Relaxed surfaces of Sr2GeAl7 (P4/mmm)

Miller indices refer to the conventional cell with roughly a = 4.5 Å, c = 22.3 Å. A slab's termination, or an adsorbate's site, needn't be the most stable one. Unless it was free, the lattice is the bulk crystal's, which may come from another functional.

A (001) slab with Sr beyond the crystal's formula (Al14Ge2Sr5), relaxed in r2SCAN:
21
Lattice="4.4136 0 0 0 4.4136 0 0 0 37.9991" pbc="T T F"
Sr 0 0 8.142
Ge 2.207 2.207 9.028
Al 2.207 0 10.612
Al 0 2.207 10.612
Al 0 0 12.044
Sr 2.207 2.207 13.443
Al 0 0 14.691
Al 2.207 0 16.191
Al 0 2.207 16.191
Al 2.207 2.207 17.691
Sr 0 0 19
Al 2.207 2.207 20.308
Al 2.207 0 21.809
Al 0 2.207 21.809
Al 0 0 23.308
Sr 2.207 2.207 24.557
Al 0 0 25.955
Al 2.207 0 27.387
Al 0 2.207 27.387
Ge 2.207 2.207 28.971
Sr 0 0 29.858
